Relaxed point defects in Na4SiO4 (P-1)

Each is one defect in a periodic cell, named by the atoms that it adds and removes. Nearby atoms may have rearranged, and its site needn't be the most stable one. Unless it was free, the lattice is the bulk crystal's, which may come from another functional.

F in place of one O atom (FNa32O31Si8, charge -1), loosely relaxed in r2SCAN:
72
Lattice="-8.9769 5.1459 -0.01 6.3558 2.8531 -7.9528 -6.8818 -2.2759 -7.9663" pbc="T T T"
O -7.02 4.303 -14.723
Si -6.53 2.946 -13.904
O -2.369 2.051 -13.556
Na -4.364 0.823 -13.333
Na -7.8 6.016 -13.28
O -5.61 3.321 -12.604
Na -1.736 0.382 -12.084
Na -5.21 5.468 -12.096
Na -9.03 3.097 -11.797
Na -3.434 3.129 -11.823
O -3.069 5.305 -11.281
O -5.191 0.129 -11.248
O -8.603 5.224 -11.241
Na -6.402 2.657 -10.555
Na -0.745 2.734 -10.514
O -2.915 1.388 -10.408
O -6.344 6.482 -10.405
O -8.341 1.479 -10.345
F 0.957 4.023 -10.203
Si -4.256 0.535 -9.968
Si -7.681 5.627 -9.947
Si -2.198 5.699 -9.947
O -3.764 -0.801 -9.123
O -10.69 1.522 -9.126
O -7.151 4.31 -9.096
O -1.77 4.366 -9.084
O -5.129 1.507 -8.952
O -3.104 6.678 -8.971
Na -7.133 0.277 -8.874
Na -1.586 0.278 -8.852
O 0.391 1.41 -8.92
Na -5.057 5.445 -8.79
Na 0.51 5.487 -8.796
Na 2.121 2.977 -8.69
Na -14.43 2.831 -8.475
Na -8.833 2.807 -8.497
Na -3.298 2.814 -8.452
Na -11.726 2.919 -7.528
Na -0.603 2.946 -7.513
Na 4.824 2.921 -7.524
Na -6.178 2.898 -7.438
Na -10.009 0.304 -7.242
Na -4.473 0.302 -7.077
Na -7.869 5.454 -7.065
Na -2.357 5.492 -7.072
O -6.493 -0.946 -7.029
O -9.885 4.196 -6.987
O -4.326 4.222 -6.941
O 1.242 4.257 -6.938
O -7.854 1.393 -6.833
O -2.259 1.391 -6.828
O -5.745 6.509 -6.77
Si -7.366 0.037 -6.025
Si -1.762 0.06 -5.98
Si -5.209 5.192 -5.93
O -3.116 -0.767 -5.517
O -6.522 4.301 -5.459
O -1.003 4.36 -5.549
Na -8.573 3.106 -5.371
Na -2.994 3.11 -5.4
O -6.407 0.389 -4.76
O -0.787 0.459 -4.728
O -4.262 5.648 -4.677
Na -0.456 2.628 -4.11
Na -6.06 2.484 -3.936
Na -4.27 0.277 -3.803
Na -7.699 5.404 -3.841
Na -1.701 -0.217 -2.671
Na -5.141 4.958 -2.654
O -7.211 3.725 -2.387
Si -2.87 2.848 -2.21
O -2.396 1.519 -1.278

F in place of one O atom (FNa32O31Si8, atomic moments summing to 0.4 μB), loosely relaxed in r2SCAN:
72
Lattice="-8.9769 5.1459 -0.01 6.3558 2.8531 -7.9528 -6.8818 -2.2759 -7.9663" pbc="T T T"
O -7.017 4.284 -14.735
Si -6.528 2.929 -13.918
O -2.358 2.042 -13.54
Na -7.827 5.968 -13.356
Na -4.363 0.827 -13.32
O -5.58 3.299 -12.635
Na -1.761 0.334 -12.079
Na -5.21 5.455 -12.103
Na -8.989 3.149 -11.796
Na -3.403 3.125 -11.799
O -8.581 5.279 -11.275
O -3.053 5.314 -11.294
O -5.186 0.104 -11.239
Na -6.373 2.678 -10.569
Na -0.683 2.789 -10.538
O -2.912 1.38 -10.41
O -8.375 1.451 -10.395
O -6.32 6.485 -10.386
Si -4.252 0.532 -9.964
Si -7.676 5.645 -9.959
Si -2.189 5.702 -9.955
O -3.765 -0.79 -9.096
O -10.702 1.527 -9.089
O -7.182 4.308 -9.12
O -1.725 4.364 -9.112
O -5.138 1.519 -8.972
O -3.1 6.656 -8.961
Na -7.072 0.269 -8.891
O 0.4 1.447 -8.942
Na -1.592 0.31 -8.836
Na -5.058 5.443 -8.762
Na 0.468 5.464 -8.797
Na 2.112 2.992 -8.704
Na -14.435 2.831 -8.485
Na -3.297 2.823 -8.485
Na -8.833 2.859 -8.451
Na -0.625 2.931 -7.504
Na 4.834 2.891 -7.49
Na -11.755 2.954 -7.493
Na -6.18 2.887 -7.447
Na -10.048 0.316 -7.113
Na -4.486 0.326 -7.083
Na -7.848 5.473 -7.08
Na -2.349 5.472 -7.092
O -6.5 -0.946 -7.045
O -9.879 4.236 -6.962
O 1.226 4.23 -6.959
O -7.891 1.374 -6.878
O -4.327 4.192 -6.937
O -2.291 1.412 -6.806
O -5.701 6.498 -6.703
Si -7.376 0.038 -6.046
Si -1.792 0.079 -5.965
Si -5.201 5.148 -5.903
O -3.137 -0.783 -5.539
O -6.541 4.277 -5.475
O -1.002 4.36 -5.533
Na -8.592 3.092 -5.395
Na -2.96 3.149 -5.428
O -6.41 0.439 -4.801
O -0.877 0.5 -4.676
O -4.241 5.503 -4.62
Na -0.397 2.637 -4.134
Na -6.154 2.517 -3.992
Na -4.349 0.128 -3.872
Na -7.742 5.394 -3.865
Na -1.703 -0.273 -2.654
Na -5.202 4.987 -2.61
F -5.22 1.32 -2.367
O -7.209 3.744 -2.388
Si -2.822 2.863 -2.018
O -2.389 1.499 -1.238
